Relaxed structures: amorphous SiO2/HfO2 with an oxide layer of 50% Pr and 50% V

Each slab has the added oxide between SiO2 below and HfO2 above. Learned potentials melted, quenched and relaxed it. DFT then relaxed only its middle, for up to 12 steps.

A slab (Hf24O112Pr4Si24V4), relaxed in r2SCAN:
168
Lattice="10.5 0 0 0 10.5 0 0 0 30" pbc="T T F"
O 6.931 1.698 5.261
O 6.355 4.455 5.49
O 7.755 9.486 5.485
O 8.863 3.273 5.61
O 6.727 7.056 5.76
O 9.401 7.14 5.848
Si 7.271 3.165 5.905
Si 6.895 0.259 6.062
O 0.881 2.665 6.098
Si 8.002 7.991 6.147
O 5.298 10.439 6.065
O 4.234 6.1 6.175
Si 5.842 5.8 6.306
O 1.516 6.285 6.314
O 3.029 1.208 6.683
Si 10.006 3.238 6.747
O 3.01 3.944 6.705
Si 2.876 5.554 6.899
Si 10.464 6.344 6.854
Si 2.219 2.569 7.017
O 10.113 4.796 7.193
Si 4.367 0.51 7.268
O 7.133 3.147 7.518
O 7.339 0.576 7.621
O 8.03 8.326 7.731
O 6.109 5.636 7.893
O 9.803 2.257 8.066
O 5.075 1.674 8.171
O 4.183 9.731 8.23
O 10.271 7.116 8.278
Si 6.678 1.872 8.388
O 2.779 5.827 8.498
O 1.797 2.549 8.597
Si 8.895 7.682 8.936
O 5.812 8.066 9.18
Si 0.354 2.303 9.286
Si 6.224 6.495 9.262
O 7.829 6.575 9.613
Si 4.549 8.96 9.596
O 7.097 2.034 9.92
Si 3.382 6.261 9.94
O 4.97 5.863 10.127
O 3.381 7.931 10.143
O 9.38 8.692 10.088
O 0.457 0.994 10.222
O 10.359 3.538 10.177
O 4.912 9.955 10.853
O 2.399 5.581 10.991
Si 6.85 2.558 11.455
O 7.338 9.27 11.515
Si 8.929 8.98 11.607
O 5.494 3.344 11.684
Si 9.863 3.584 11.709
Si 0.468 0.811 11.849
O 8.247 3.354 11.868
Si 6.085 10.117 12.032
O 0.019 4.972 12.248
O 9.81 10.215 12.192
O 6.596 1.144 12.309
O 1.918 0.368 12.4
O 0.05 2.284 12.443
Si 1.572 5.566 12.391
O 9.096 7.712 12.585
O 1.744 7.046 12.893
Pr 3.7 2.86 12.998
O 6.641 6.276 12.968
Pr 2.913 8.907 13.127
O 2.24 4.439 13.224
O 5.413 9.543 13.361
V 8.008 6.772 13.644
O 8.794 5.438 14.307
O 4.91 3.792 14.751
O 7.524 7.889 15.103
O 0.507 1.979 15.286
O 2.102 8.22 15.281
O 3.731 9.898 15.265
O 3.154 2.105 15.353
Pr 10.204 4.189 15.719
Pr 6.025 9.76 15.83
O 10.025 8.024 15.908
O 6.162 1.577 16.082
V 5.526 3.183 16.167
O 1.068 5.849 16.227
Si 1.003 7.422 16.214
V 1.821 1.84 16.257
O 6.872 4.31 16.344
Si 8.519 7.763 16.404
V 2.933 9.285 16.657
O 2.043 0.244 17.021
O 8.402 6.268 17.028
O 1.441 3.095 17.419
O 4.444 8.845 17.428
O 7.977 8.871 17.419
O 4.636 3.516 17.627
Si 7.714 4.912 17.557
O 1.588 8.176 17.572
O 8.933 3.85 17.753
O 7.048 4.942 19.012
O 6.424 10.006 19.27
O 3.055 1.877 19.384
O 9.978 1.94 19.43
O 9.908 7.277 19.386
O 6.491 7.47 19.422
O 2.94 9.719 19.416
O 10.093 9.735 19.372
Hf 1.272 3.018 19.485
O 3.167 7.251 19.485
Hf 8.221 8.732 19.53
O 6.556 2.371 19.593
Hf 4.588 3.219 19.646
Hf 1.248 8.503 19.681
Hf 4.774 8.676 19.655
Hf 8.448 3.326 19.832
O 2.709 4.359 19.958
O 10.419 4.418 20.046
O 4.985 4.838 20.805
Hf 10.031 0.573 20.938
Hf 6.497 0.766 20.894
Hf 6.594 6.065 20.863
Hf 2.99 0.573 20.962
Hf 3.224 6.007 20.954
Hf 9.886 6.077 20.966
O 8.214 10.067 21.065
O 8.212 4.814 21.216
O 4.779 10.025 21.176
O 1.292 2 21.344
O 1.28 7.03 21.305
O 1.255 9.884 21.256
O 4.704 2.039 21.388
O 8.34 2.036 21.438
O 4.843 7.318 21.418
O 8.251 7.383 21.366
O 3.033 0.883 23.074
O 6.536 0.884 23.073
O 10.031 0.878 23.071
O 3.028 6.132 23.071
O 6.534 6.135 23.069
O 10.037 6.127 23.069
O 3.034 3.409 23.262
O 6.533 3.41 23.26
O 10.033 3.403 23.265
O 3.034 8.659 23.263
O 6.533 8.66 23.26
O 10.035 8.655 23.262
Hf 1.284 2.29 23.554
Hf 4.783 2.293 23.555
Hf 8.282 2.29 23.555
Hf 1.283 7.538 23.555
Hf 4.782 7.544 23.552
Hf 8.282 7.542 23.55
Hf 3.033 4.876 24.653
Hf 6.534 4.877 24.651
Hf 10.034 4.875 24.654
Hf 3.034 10.126 24.655
Hf 6.534 10.127 24.654
Hf 10.033 10.124 24.654
O 1.281 0.915 25.026
O 4.784 0.918 25.025
O 8.284 0.917 25.029
O 1.281 6.166 25.03
O 4.782 6.168 25.021
O 8.283 6.169 25.021
O 1.285 3.725 25.08
O 4.784 3.727 25.08
O 8.28 3.728 25.08
O 1.284 8.975 25.082
O 4.784 8.976 25.081
O 8.282 8.976 25.077

A slab (Hf24O112Pr4Si24V4), relaxed in r2SCAN:
168
Lattice="10.5 0 0 0 10.5 0 0 0 30" pbc="T T F"
O 0.493 5.216 5.235
O 2.573 7.153 5.423
O 10.473 7.84 5.678
O 10.097 2.412 5.839
Si 1.056 6.641 5.861
O 5.292 7.533 5.943
O 3.752 9.564 5.975
O 7.954 8.522 6.088
Si 0.107 3.94 6.227
O 7.368 5.939 6.303
Si 3.743 7.962 6.275
O 5.491 1.182 6.441
Si 6.806 7.455 6.558
Si 9.496 8.738 6.63
O 10.063 10.273 6.565
O 2.925 1.389 6.714
Si 4.159 0.345 6.867
Si 9.605 1.288 6.947
O 1.523 3.655 6.931
O 8.011 1.134 6.975
O 6.892 3.44 7.095
O 9.396 4.462 7.165
Si 7.82 4.749 7.328
Si 6.64 1.864 7.373
O 1.114 6.364 7.453
Si 2.595 2.684 7.605
O 3.295 7.754 7.84
O 3.906 3.559 7.924
O 6.683 7.696 8.17
O 9.544 8.254 8.192
O 10.08 1.79 8.441
O 5.128 5.672 8.392
O 4.412 10.347 8.404
Si 2.109 6.927 8.585
O 7.615 5.301 8.847
O 6.284 1.548 8.938
O 2.072 2.208 9.041
Si 4.027 4.717 9.045
Si 6.416 6.373 9.055
O 2.699 5.614 9.343
O 1.237 7.91 9.557
Si 5.197 0.565 9.658
Si 0.617 2.078 9.662
Si 10.162 8.366 9.676
O 9.692 9.873 10.1
O 10.44 3.347 10.411
O 4.601 4.006 10.365
O 4.239 1.429 10.617
O 6.09 6.664 10.586
O 5.86 9.998 10.678
O 0.93 0.961 10.813
O 9.616 7.512 10.988
Si 10.114 0.261 11.415
Si 4.142 2.832 11.408
O 8.013 3.761 11.531
Si 9.567 3.156 11.786
O 9.216 1.526 11.913
O 3.761 6 12.047
Si 5.2 6.588 11.951
O 7.702 8.929 12.1
Si 6.157 9.39 12.146
O 2.806 3.091 12.164
Si 9.17 8.353 12.329
O 5.452 2.885 12.497
O 5.238 8.108 12.485
O 10.187 9.627 12.579
V 6.787 3.942 12.719
O 6.276 5.646 12.898
O 10.269 3.921 12.962
Pr 1.858 5.037 13.008
O 5.95 10.35 13.445
O 9.141 7.505 13.717
O 1.216 7.033 14.075
O 7.481 3.592 14.169
Si 10.406 7.359 14.854
Si 6.201 9.878 15.012
O 2.803 4.491 15.085
Pr 7.284 6.295 15.151
O 6.334 8.316 15.232
O 7.498 0.245 15.516
O 5.552 4.662 15.611
O 9.701 6.17 15.763
O 4.958 0.142 15.868
Pr 6.372 2.33 16.012
O 10.312 8.521 16.023
O 2.062 0.843 16.247
V 3.982 4.372 16.227
V 3.372 0.117 16.84
O 4.145 2.772 16.754
Pr 9.372 0.131 16.936
O 2.856 9.052 17.203
O 7.777 5.927 17.404
O 7.961 2.152 17.539
O 3.786 5.584 17.528
Hf 9.565 7.116 17.595
O 8.321 8.672 17.738
O 1.21 5.636 18.377
O 3.445 0.558 18.602
V 2.74 5.569 18.923
O 0.464 8.058 18.867
O 0.529 3.088 18.987
O 0.927 0.293 19.138
O 6.019 3.748 19.112
O 6.27 0.278 19.246
O 8.742 0.3 19.198
Hf 2.217 9.143 19.197
O 3.113 3.807 19.294
Hf 7.159 5.513 19.257
O 6.12 7.406 19.274
O 3.066 7.289 19.378
Hf 2.123 2.029 19.454
Hf 7.593 2.133 19.528
O 8.827 6.728 19.621
Hf 7.461 9.09 19.558
O 8.485 4.072 19.792
O 3.723 9.255 20.614
Hf 10.113 0.256 20.736
Hf 4.945 0.356 20.748
Hf 10.23 3.685 20.67
Hf 4.755 3.78 20.715
Hf 4.744 7.354 20.738
Hf 10.338 7.409 20.743
O 3.708 1.958 20.836
O 3.723 5.551 20.773
O 8.97 9.01 20.936
O 9.03 1.976 20.993
O 0.63 5.543 21.144
O 1.066 1.999 21.219
O 6.239 2.089 21.186
O 6.212 5.554 21.168
O 1.075 9.063 21.169
O 6.189 9.072 21.247
O 10.314 3.802 22.849
O 10.311 7.301 22.849
O 5.062 0.304 22.857
O 10.313 0.301 22.852
O 5.063 3.808 22.859
O 5.062 7.304 22.859
O 7.592 0.3 23.043
O 7.593 3.8 23.044
O 2.342 0.3 23.056
O 2.344 3.799 23.053
O 2.343 7.302 23.054
O 7.589 7.298 23.051
Hf 1.23 2.05 23.338
Hf 6.477 2.05 23.334
Hf 1.23 5.55 23.334
Hf 6.475 5.548 23.342
Hf 1.229 9.049 23.337
Hf 6.477 9.05 23.336
Hf 3.817 0.3 24.444
Hf 9.063 0.298 24.435
Hf 3.815 3.8 24.445
Hf 9.066 3.797 24.433
Hf 3.815 7.3 24.446
Hf 9.066 7.296 24.435
O 5.113 2.053 24.811
O 10.361 2.053 24.809
O 10.361 5.547 24.806
O 5.112 5.551 24.82
O 10.362 9.046 24.809
O 5.114 9.053 24.815
O 7.919 2.048 24.858
O 2.67 2.05 24.87
O 7.92 5.546 24.863
O 2.669 5.551 24.865
O 2.671 9.051 24.869
O 7.921 9.051 24.858

A slab (Hf24O112Pr4Si24V4), relaxed in r2SCAN:
168
Lattice="10.5 0 0 0 10.5 0 0 0 30" pbc="T T F"
O 1.396 0.926 5.395
O 4.021 1.155 5.436
O 2.792 8.955 5.442
O 6.609 2.054 5.59
O 0.823 3.657 5.7
O 9.337 1.757 5.842
Si 2.76 0.124 5.855
O 4.261 6.503 5.892
O 4.731 3.863 5.965
Si 0.438 2.083 6.085
Si 5.057 2.26 6.123
O 1.676 6.366 6.289
Si 2.963 7.455 6.272
O 9.622 5.495 6.501
Si 7.914 2.068 6.595
Si 0.707 5.04 6.639
Si 5.08 5.308 6.69
O 6.716 5.609 6.703
O 8.079 3.522 7.299
Si 8.201 5.135 7.272
O 2.84 0.066 7.474
O 0.707 1.94 7.667
O 5.08 1.998 7.736
O 3.342 8.028 7.75
O 7.493 1.018 7.786
O 5.368 9.921 8.049
O 1.086 4.467 8.151
O 4.499 5.243 8.219
Si 3.788 9.513 8.243
Si 6.01 0.874 8.465
O 8.447 5.785 8.729
Si 0.792 3.009 8.87
O 9.509 8.02 9.469
O 10.091 0.13 9.611
O 9.88 2.812 9.681
Si 4.733 5.502 9.8
O 3.528 9.505 9.816
O 1.948 2.538 9.949
O 5.993 1.45 9.972
Si 9.024 6.563 9.986
O 5.526 6.919 10.039
O 5.536 4.181 10.27
Si 10.08 9.21 10.395
Si 9.674 1.429 10.511
O 3.352 5.706 10.668
O 10.217 5.753 10.713
O 1.087 8.808 10.739
O 6.785 9.23 10.839
Si 5.62 2.708 10.99
O 8.195 1.116 11.052
O 7.856 6.751 11.077
Si 6.501 7.638 11.124
Si 2.572 9.287 11.074
Si 2.54 1.971 11.362
O 4.13 2.232 11.412
O 2.594 0.288 11.732
Si 7.763 10.203 11.746
O 0.174 1.41 11.789
O 9.181 9.362 11.757
O 3.114 8.072 12.004
Si 3.007 6.42 12.098
O 6.49 2.897 12.306
Si 0.02 5.405 12.273
O 10.254 3.822 12.542
O 1.525 5.961 12.604
O 5.978 7.582 12.624
O 2.161 2.614 12.792
O 7.057 0.067 13.151
O 4.062 5.967 13.229
O 9.487 6.044 13.32
V 0.28 2.216 13.425
Pr 7.873 4.151 13.682
Si 5.247 6.894 13.905
Pr 3.587 0.872 14.036
O 1.141 0.713 14.137
O 9.247 2.023 14.078
O 6.358 5.918 14.6
O 4.633 8.048 14.809
V 6.938 0.658 14.868
O 0.837 3.225 14.97
O 0.119 8.919 15.228
Pr 0.078 6.679 15.335
O 5.446 0.126 15.401
O 6.836 2.331 15.459
Si 1.06 10.188 15.45
O 2.678 9.96 15.62
O 3.783 2.494 15.743
O 8.096 10.402 15.732
O 8.518 4.662 15.868
V 2.236 3.359 16.065
O 2.502 4.997 16.291
O 8.583 7.561 16.401
Hf 7.253 6.11 16.524
O 0.281 0.46 16.604
O 2.225 7.513 16.552
Hf 3.956 8.477 16.698
Pr 9.585 2.494 16.807
O 5.518 7.096 17.144
Hf 5.464 2.588 17.2
Hf 9.256 9.445 17.296
O 1.637 2.754 17.434
O 5.824 4.458 17.373
O 0.131 5.836 17.428
Hf 2.032 6.204 18.033
O 8.971 0.739 18.191
O 4.277 9.818 18.173
O 6.658 1.803 18.448
O 0.168 8.758 18.466
O 7.53 5.99 18.629
O 10.099 3.649 18.706
O 7.699 9.13 18.714
O 3.473 4.921 18.831
O 3.591 7.409 18.761
O 4.136 2.45 18.934
Hf 5.302 5.993 18.881
Hf 9.518 5.639 19.131
Hf 7.698 0.65 19.733
O 0.991 6.498 19.732
Hf 4.16 9.032 19.94
V 3.784 3.655 20.021
O 5.617 7.447 20.235
O 9.174 7.181 20.415
Hf 0.391 8.373 20.353
Hf 0.018 2.946 20.513
O 5.29 4.487 20.486
Hf 7.489 8.18 20.463
O 8.995 1.865 20.561
O 2.23 9.345 20.637
O 5.951 9.961 20.64
O 2.165 3.556 20.666
O 9.403 4.566 20.811
O 9.097 9.678 20.774
O 0.42 0.963 22.352
O 3.93 0.963 22.354
O 7.419 0.963 22.355
O 0.424 6.214 22.352
O 3.928 6.212 22.353
O 7.422 6.213 22.353
O 0.424 3.683 22.541
O 3.926 3.682 22.543
O 7.428 3.683 22.545
O 0.42 8.934 22.555
O 3.923 8.933 22.552
O 7.418 8.932 22.554
Hf 2.176 4.797 22.83
Hf 5.676 4.8 22.83
Hf 9.175 4.798 22.831
Hf 2.171 10.045 22.836
Hf 5.671 10.05 22.841
Hf 9.168 10.046 22.838
Hf 0.422 2.21 23.935
Hf 3.924 2.211 23.937
Hf 7.424 2.212 23.939
Hf 0.42 7.457 23.941
Hf 3.922 7.458 23.941
Hf 7.418 7.457 23.942
O 2.172 0.911 24.308
O 5.672 0.915 24.318
O 9.169 0.912 24.311
O 2.171 6.158 24.308
O 5.673 6.16 24.312
O 9.172 6.16 24.31
O 2.173 3.353 24.355
O 5.674 3.357 24.356
O 9.176 3.355 24.361
O 2.172 8.601 24.364
O 5.669 8.604 24.37
O 9.168 8.601 24.366

A slab (Hf24O112Pr4Si24V4), relaxed in r2SCAN:
168
Lattice="10.5 0 0 0 10.5 0 0 0 30" pbc="T T F"
O 1.267 0.123 5.37
O 2.345 2.781 5.542
O 0.49 7.967 5.474
O 6.557 0.323 5.564
O 9.202 10.196 5.61
O 3.813 0.568 5.681
O 9.549 5.747 5.862
Si 0.176 9.542 5.942
Si 2.338 1.19 5.999
O 1.743 5.409 6.027
O 5.148 8.707 5.971
O 7.135 4.186 6.188
Si 5.132 10.328 6.227
O 4.388 4.452 6.255
Si 0.481 6.482 6.26
O 7.004 6.656 6.283
Si 2.765 4.144 6.397
Si 7.849 10.387 6.495
Si 8.097 5.47 6.563
Si 6.256 7.944 6.902
Si 5.749 4.013 7.078
O 7.51 8.94 7.166
O 1.971 1.234 7.583
O 5.652 2.505 7.632
O 0.181 9.492 7.556
O 7.8 0.941 7.756
O 0.517 6.892 7.834
O 5.297 0.058 7.852
O 2.685 3.723 7.967
O 8.501 5.274 8.139
O 5.387 7.601 8.232
Si 6.307 1.23 8.404
O 5.978 4.854 8.469
Si 0.326 8.301 8.624
Si 2.272 2.344 8.712
Si 7.382 5.048 9.281
O 1.641 8.574 9.547
O 9.575 8.189 9.647
O 3.278 1.608 9.749
O 1.143 2.992 9.761
Si 5.693 7.287 9.78
O 6.288 1.263 9.997
O 7.903 3.803 10.134
O 7.045 6.405 10.102
O 4.411 6.504 10.34
O 5.973 8.711 10.496
O 2.69 4.71 11.144
Si 1.832 8.752 11.149
Si 1.512 3.584 11.25
Si 3.077 1.163 11.303
Si 9.582 8.05 11.268
O 2.64 10.116 11.446
Si 3.434 6.096 11.546
Si 6.015 1.303 11.606
Si 8.177 3.118 11.592
O 9.297 2.008 11.675
O 9.814 6.519 11.692
O 2.465 7.4 11.773
O 0.345 8.964 11.812
O 8.282 8.681 11.913
Si 6.692 8.923 11.935
O 4.47 1.414 12.015
O 1.975 2.166 12.008
O 6.717 2.639 12.138
O 0.434 4.266 12.224
O 6.551 10.47 12.317
O 8.416 4.413 12.595
Si 9.796 5.306 12.771
O 4.277 5.868 12.91
O 6.035 7.853 12.912
Pr 10.373 1.046 13.53
Si 5.155 6.867 13.849
O 8.125 1.74 14.319
O 9.707 5.72 14.298
O 2.082 10.067 14.475
O 4.156 7.896 14.652
O 6.119 6.173 14.92
O 0.041 2.88 14.993
Pr 7.635 4.101 14.981
O 9.372 10.089 15.01
O 2.803 3.104 15.326
V 2.644 8.736 15.278
O 6.56 9.991 15.304
V 7.964 0.443 15.443
O 1.409 7.652 15.397
O 5.617 3.074 15.51
V 1.234 3.12 16.178
V 4.221 3.087 16.394
Pr 9.982 6.703 16.457
Pr 5.908 8.205 16.582
O 8.424 4.974 16.884
O 3.256 8.977 16.92
O 8.046 1.252 16.962
O 8.18 8.167 16.999
O 1.19 4.61 17.051
O 1.351 1.783 17.175
O 4.034 4.51 17.348
O 4.061 1.721 17.391
O 1.346 6.759 18.538
O 6.359 9.661 18.534
O 6.855 3.208 18.748
O 9.488 3.174 18.664
O 6.688 6.586 18.673
O 1.274 10.11 18.686
Hf 2.683 5.1 18.795
O 9.275 6.66 18.783
Hf 2.511 8.465 18.81
Hf 2.655 1.22 18.889
Hf 8.255 1.595 18.924
Hf 8.193 4.87 18.88
Hf 8.05 8.385 19.004
O 8.995 10.182 18.952
O 3.908 6.999 19.104
O 2.072 3.185 19.165
O 3.714 9.847 19.584
O 4.388 1.631 20.029
O 4.341 4.712 20.064
Hf 5.505 6.478 20.234
Hf 5.526 10.271 20.209
Hf 0.314 3.188 20.263
Hf 5.585 3.167 20.283
Hf 0.149 6.667 20.31
Hf 0.049 10.165 20.317
O 9.621 1.51 20.519
O 9.591 4.867 20.48
O 6.884 1.341 20.626
O 9.48 8.373 20.59
O 1.597 1.276 20.717
O 6.855 4.931 20.725
O 1.616 5.102 20.672
O 1.568 8.353 20.697
O 6.551 8.367 20.706
O 0.427 3.147 22.379
O 5.673 3.153 22.384
O 5.67 6.647 22.369
O 0.418 6.651 22.383
O 0.42 10.142 22.385
O 5.673 10.143 22.378
O 2.951 3.146 22.578
O 8.2 3.15 22.572
O 2.944 6.647 22.571
O 8.197 6.65 22.582
O 2.948 10.145 22.572
O 8.199 10.151 22.585
Hf 1.836 1.396 22.864
Hf 7.087 1.4 22.868
Hf 1.834 4.896 22.862
Hf 7.083 4.9 22.863
Hf 1.83 8.397 22.866
Hf 7.085 8.399 22.863
Hf 4.419 3.147 23.967
Hf 9.67 3.149 23.961
Hf 4.421 6.646 23.954
Hf 9.668 6.648 23.97
Hf 4.419 10.144 23.96
Hf 9.671 10.148 23.972
O 0.464 1.398 24.334
O 5.712 1.396 24.335
O 0.463 4.9 24.334
O 5.713 4.903 24.335
O 0.463 8.399 24.344
O 5.712 8.393 24.331
O 3.273 1.395 24.391
O 8.524 1.405 24.396
O 3.272 4.898 24.388
O 8.522 4.897 24.392
O 3.272 8.396 24.387
O 8.521 8.399 24.397

A slab (Hf24O112Pr4Si24V4), relaxed in r2SCAN:
168
Lattice="10.5 0 0 0 10.5 0 0 0 30" pbc="T T F"
O 7.506 3.908 5.241
O 5.923 6.235 5.431
O 10.264 2.8 5.519
Si 8.931 3.667 6.028
Si 6.281 4.722 6.003
O 1.143 0.468 6.149
O 4.933 3.802 6.075
O 3.517 6.931 6.06
O 5.306 8.948 6.073
O 2.437 2.69 6.155
O 9.44 5.187 6.338
Si 5.055 7.336 6.297
O 4.754 1.205 6.367
Si 0.943 2.064 6.434
O 1.452 8.335 6.555
Si 3.985 2.627 6.704
O 1.377 5.684 6.88
Si 4.836 10.209 7.032
Si 2.263 7.018 7.063
Si 1.723 9.815 7.134
O 8.547 2.899 7.41
O 6.855 5.044 7.492
O 3.308 9.922 7.459
Si 10.419 5.594 7.559
O 5.298 7.05 7.884
O 0.447 2.175 8.004
O 3.798 2.827 8.308
O 10.167 6.987 8.335
O 5.816 10.239 8.337
Si 6.586 6.3 8.476
O 7.691 7.498 8.541
Si 9.658 3 8.589
O 2.628 7.058 8.644
O 1.031 9.946 8.556
O 10.247 4.505 8.741
Si 9.066 7.479 9.395
Si 4.968 0.052 9.829
O 9.041 2.42 9.945
Si 3.948 2.898 9.906
O 9.272 8.993 9.896
O 6.548 5.831 9.987
Si 1.738 9.743 10.042
O 3.353 10.09 10.039
O 4.817 1.593 10.222
Si 2.671 6.936 10.236
O 2.421 3.016 10.468
O 4.893 4.03 10.54
O 1.899 5.585 10.637
O 9.274 6.549 10.73
O 1.766 8.228 10.71
O 4.152 7.1 10.86
O 5.977 10.062 10.963
O 0.585 10.417 11.056
Si 6.197 4.783 11.153
Si 1.572 4.138 11.314
Si 9.717 9.542 11.336
Si 8.979 3.105 11.438
O 10.447 3.902 11.456
O 7.577 3.989 11.464
O 8.347 9.989 12.125
Si 9.675 6.756 12.292
Si 4.948 7.095 12.327
Si 6.699 9.646 12.348
O 5.624 5.602 12.438
O 6.243 8.09 12.386
O 10.165 8.348 12.379
O 8.878 2.079 12.63
O 2.192 4.123 12.794
O 0.481 6.138 13.052
O 8.381 6.47 13.18
O 3.826 7.522 13.392
O 6.441 10.381 13.76
Pr 1.721 8.09 13.864
O 0.953 10.452 13.947
Pr 9.024 0.75 14.394
Hf 1.23 4.654 14.39
O 0.163 2.893 14.607
Hf 8.13 6.565 15.105
O 9.572 5.064 15.22
O 6.214 7.121 15.188
O 2.963 3.944 15.27
V 1.704 0.346 15.434
O 3.312 1.292 15.415
O 8.984 8.334 15.364
O 1.591 6.373 15.592
Si 9.732 3.536 15.787
O 2.431 9.356 15.809
Pr 5.287 10.262 15.896
O 8.38 2.679 15.999
O 5.62 2.212 16.221
V 3.869 2.876 16.198
O 0.382 0.66 16.366
O 7.66 10.276 16.376
O 7.31 5.278 16.724
Hf 5.623 6.515 16.924
O 0.306 3.746 16.964
O 4.811 4.5 16.995
V 8.586 8.997 17.073
O 4.615 8.232 17.338
Hf 6.92 3.426 17.358
O 10.395 8.294 17.367
Hf 1.121 6.629 17.521
O 7.501 7.825 17.594
O 3.139 2.673 17.678
O 9.88 5.99 18.438
O 4.964 0.195 18.454
O 9.133 10.061 18.512
O 2.038 5.041 18.562
O 8.599 3.318 18.69
O 2.083 7.909 18.72
O 2.081 10.47 18.839
Hf 0.035 4.076 18.901
O 5.332 5.812 18.901
Hf 3.747 9.166 18.949
Hf 3.882 4.185 18.974
O 5.841 2.921 19.069
Hf 0.422 9.248 19.116
O 0.565 2.479 19.881
Pr 8.864 1.339 20.067
Hf 5.263 1.264 20.166
O 4.908 8.001 20.226
O 3.545 2.597 20.271
Hf 9.066 6.445 20.318
Hf 1.998 1.263 20.408
O 10.086 8.025 20.386
V 5.328 6.417 20.556
O 0.27 0.061 20.787
O 6.93 0.362 20.766
O 10.32 5.036 20.793
O 3.952 5.308 20.796
O 7.064 5.898 20.756
O 3.71 10.449 20.798
O 1.868 1.283 22.488
O 5.369 1.287 22.488
O 8.869 1.282 22.489
O 1.867 6.53 22.472
O 5.364 6.534 22.471
O 8.871 6.531 22.475
O 1.868 4.001 22.673
O 5.37 4.005 22.675
O 8.872 4.001 22.671
O 1.867 9.255 22.679
O 5.369 9.259 22.683
O 8.867 9.255 22.679
Hf 0.12 5.117 22.954
Hf 3.618 5.117 22.953
Hf 7.121 5.117 22.952
Hf 0.118 10.369 22.971
Hf 3.618 10.369 22.97
Hf 7.119 10.371 22.973
Hf 1.869 2.533 24.07
Hf 5.37 2.535 24.07
Hf 8.871 2.535 24.07
Hf 1.867 7.776 24.061
Hf 5.367 7.777 24.061
Hf 8.868 7.779 24.062
O 0.121 1.236 24.447
O 3.619 1.235 24.446
O 7.119 1.237 24.447
O 0.121 6.481 24.431
O 3.616 6.48 24.429
O 7.116 6.482 24.425
O 0.118 3.679 24.489
O 3.617 3.678 24.486
O 7.122 3.68 24.485
O 0.116 8.923 24.492
O 3.616 8.921 24.491
O 7.119 8.923 24.494
